Relaxed structures: P4/mmm MnPd(110) on Pnma NiGe(101)

2 cells of MnPd(110) on 1 of NiGe(101), with [001] along [010]; the film is strained by −2.3% and −4.8% in the plane and +3.9% along its normal. The learned potential PET-MAD placed the film on the substrate, for up to three pairs of terminations. DFT then relaxed up to 6 Å on each side of the interface, with the rest of the substrate held and the rest of the film rigid, and the same atoms of each slab alone.

The interface (12 Ge, 12 Mn, 12 Ni and 12 Pd atoms), relaxed in r2SCAN+rVV10:
48
Lattice="3.4257 0 0 0 7.8502 0 0 0 36" pbc="T T F"
Ge 0.855 4.12 6.554
Ge 0.859 0.811 7.144
Ni 2.571 2.486 7.3
Ni 0.857 6.335 7.47
Ni 2.57 0.154 8.756
Ni 0.855 3.997 8.894
Ge 2.568 5.662 8.894
Ge 2.568 2.457 9.594
Ge 0.857 0.367 10.409
Ge 0.859 5.027 11.103
Ni 0.856 2.706 11.241
Ni 2.573 6.677 11.179
Ni 0.858 0.424 12.71
Ni 2.571 4.423 12.727
Ge 2.57 2.087 12.791
Ge 2.571 6.751 13.517
Ge 0.858 4.702 14.412
Ge 0.858 1.461 14.929
Ni 2.57 3.121 14.988
Ni 0.858 6.996 15.185
Ni 2.571 0.88 16.404
Ni 0.859 4.774 16.801
Ge 2.572 6.5 16.874
Ge 2.572 3.056 17.263
Pd 0.86 6.95 18.925
Mn 2.573 1.047 19.003
Pd 0.86 3.054 19.144
Mn 2.573 5.008 19.085
Pd 0.86 1.067 21.148
Mn 2.573 6.969 21.07
Mn 2.573 3.035 21.177
Pd 0.86 5.016 21.193
Mn 2.573 1.075 23.24
Pd 0.86 6.973 23.232
Pd 0.86 3.039 23.26
Mn 2.573 5.011 23.252
Pd 0.86 1.081 25.34
Mn 2.573 3.044 25.34
Pd 0.86 5.006 25.34
Mn 2.573 6.969 25.34
Mn 2.573 1.081 27.428
Pd 0.86 3.044 27.428
Mn 2.573 5.006 27.428
Pd 0.86 6.969 27.428
Pd 0.86 1.081 29.516
Mn 2.573 3.044 29.516
Pd 0.86 5.006 29.516
Mn 2.573 6.969 29.516

The slab of Pnma NiGe(101) alone (12 Ge and 12 Ni atoms), relaxed in r2SCAN+rVV10:
24
Lattice="3.4257 0 0 0 7.8502 0 0 0 24" pbc="T T F"
Ge 0.855 4.12 6.585
Ge 0.859 0.811 7.175
Ni 2.571 2.486 7.331
Ni 0.857 6.335 7.501
Ni 2.57 0.154 8.787
Ni 0.855 3.997 8.925
Ge 2.568 5.662 8.925
Ge 2.568 2.457 9.625
Ge 0.857 0.367 10.44
Ge 0.859 5.027 11.134
Ni 2.573 6.677 11.21
Ni 0.856 2.706 11.272
Ni 2.571 4.418 12.713
Ni 0.857 0.444 12.757
Ge 2.57 2.093 12.854
Ge 2.57 6.764 13.559
Ge 0.858 4.688 14.356
Ni 2.57 3.133 15.044
Ge 0.857 1.478 15.078
Ni 0.857 6.993 15.208
Ni 2.57 0.784 16.476
Ni 0.858 4.638 16.639
Ge 2.57 6.303 16.831
Ge 2.571 3.021 17.392

The strained slab of P4/mmm MnPd(110) alone (12 Mn and 12 Pd atoms), relaxed in r2SCAN+rVV10:
24
Lattice="3.4257 0 0 0 7.8502 0 0 0 24" pbc="T T F"
Mn 2.576 1.063 6.688
Mn 2.576 4.988 6.688
Pd 0.863 3.025 6.856
Pd 0.863 6.95 6.856
Pd 0.863 1.062 8.869
Mn 2.576 3.025 8.852
Pd 0.863 4.987 8.869
Mn 2.576 6.95 8.852
Mn 2.576 1.062 10.946
Mn 2.576 4.987 10.946
Pd 0.863 3.025 10.955
Pd 0.863 6.95 10.955
Pd 0.863 1.063 13.044
Mn 2.576 3.025 13.044
Pd 0.863 4.988 13.044
Mn 2.576 6.95 13.044
Mn 2.576 1.063 15.133
Pd 0.863 3.025 15.133
Mn 2.576 4.988 15.133
Pd 0.863 6.95 15.133
Pd 0.863 1.063 17.221
Mn 2.576 3.025 17.221
Pd 0.863 4.988 17.221
Mn 2.576 6.95 17.221

The interface (12 Ge, 12 Mn, 12 Ni and 12 Pd atoms), relaxed in r2SCAN+rVV10:
48
Lattice="3.4257 0 0 0 7.8502 0 0 0 35.84" pbc="T T F"
Ge 2.567 1.438 6.611
Ni 2.571 3.746 6.746
Ni 0.852 7.663 6.797
Ge 2.567 6.05 7.242
Ge 0.859 3.99 8.232
Ge 0.858 0.804 8.877
Ni 2.571 2.419 9.027
Ni 0.855 6.31 9.043
Ni 2.568 0.187 10.496
Ni 0.856 4.065 10.557
Ge 2.568 5.719 10.607
Ge 2.568 2.523 11.32
Ge 0.856 0.454 12.113
Ge 0.858 5.104 12.795
Ni 0.857 2.791 12.948
Ni 2.571 6.753 12.864
Ni 0.86 0.573 14.41
Ni 2.572 4.522 14.392
Ge 2.572 2.202 14.576
Ge 2.573 6.856 15.182
Ge 0.862 4.813 16.178
Ni 2.576 3.246 16.695
Ni 0.86 7.097 16.689
Ge 0.865 1.583 16.807
Mn 2.582 6.074 18.449
Pd 0.871 4.058 18.716
Mn 2.586 2.085 18.906
Pd 0.874 0.176 19.003
Mn 2.588 4.087 20.817
Pd 0.877 6.013 20.853
Mn 2.589 0.143 20.966
Pd 0.876 2.137 20.996
Mn 2.59 6.029 22.946
Pd 0.877 0.135 23.036
Mn 2.59 2.118 23.022
Pd 0.877 4.088 23.006
Mn 2.591 0.146 25.099
Pd 0.878 2.108 25.099
Mn 2.591 4.071 25.099
Pd 0.878 6.033 25.099
Pd 0.878 0.146 27.188
Mn 2.591 2.108 27.188
Pd 0.878 4.071 27.188
Mn 2.591 6.033 27.188
Mn 2.591 0.146 29.276
Pd 0.878 2.108 29.276
Mn 2.591 4.071 29.276
Pd 0.878 6.033 29.276

The slab of Pnma NiGe(101) alone (12 Ge and 12 Ni atoms), relaxed in r2SCAN+rVV10:
24
Lattice="3.4257 0 0 0 7.8502 0 0 0 24" pbc="T T F"
Ge 2.567 1.438 6.89
Ni 2.571 3.746 7.025
Ni 0.852 7.663 7.075
Ge 2.567 6.05 7.52
Ge 0.859 3.99 8.511
Ge 0.858 0.804 9.156
Ni 2.571 2.419 9.305
Ni 0.855 6.31 9.322
Ni 2.568 0.187 10.775
Ni 0.856 4.065 10.836
Ge 2.568 5.719 10.886
Ge 2.568 2.523 11.599
Ge 0.856 0.438 12.389
Ge 0.856 5.101 13.072
Ni 0.855 2.781 13.223
Ni 2.569 6.756 13.151
Ni 2.569 4.462 14.645
Ni 0.856 0.517 14.684
Ge 2.568 2.136 14.848
Ge 2.569 6.772 15.482
Ge 0.856 4.742 16.431
Ni 2.569 3.141 16.929
Ni 0.856 7.064 16.935
Ge 0.856 1.514 17.079
